Relaxed crystal structures

ZnGa2ON2 (Cmc21), relaxed in HSE06:
{"group": "Cmc2_1", "cell": {"a": 9.587, "b": 5.57, "c": 5.212}, "sites": [["Ga", "8b", 0.1721, 0.1607, 0], ["Zn", "4a", 0, 0.3225, 0.5118], ["N", "8b", 0.1727, 0.1606, 0.6317], ["O", "4a", 0, 0.3181, 0.1086]]}

Zn2AsN3 (Cmc21), relaxed in HSE06:
{"group": "Cmc2_1", "cell": {"a": 9.62, "b": 5.588, "c": 5.142}, "sites": [["Zn", "8b", 0.1676, 0.1593, 0], ["As", "4a", 0, 0.3346, 0.5135], ["N", "8b", 0.1525, 0.186, 0.6084], ["N", "4a", 0, 0.363, 0.1539]]}

ZnBe2Te3 (Cmc21), relaxed in HSE06:
{"group": "Cmc2_1", "cell": {"a": 12.259, "b": 7.082, "c": 6.731}, "sites": [["Be", "8b", 0.1697, 0.1629, 0], ["Zn", "4a", 0, 0.328, 0.4988], ["Te", "8b", 0.1774, 0.1569, 0.6347], ["Te", "4a", 0, 0.3116, 0.1064]]}

Zn2MnO3 (Cmc21), relaxed in HSE06:
{"group": "Cmc2_1", "cell": {"a": 9.888, "b": 5.711, "c": 5.271}, "sites": [["Zn", "8b", 0.1684, 0.1635, 0], ["Mn", "4a", 0, 0.3341, 0.5004], ["O", "8b", 0.1714, 0.1633, 0.6231], ["O", "4a", 0, 0.3217, 0.1107]]}
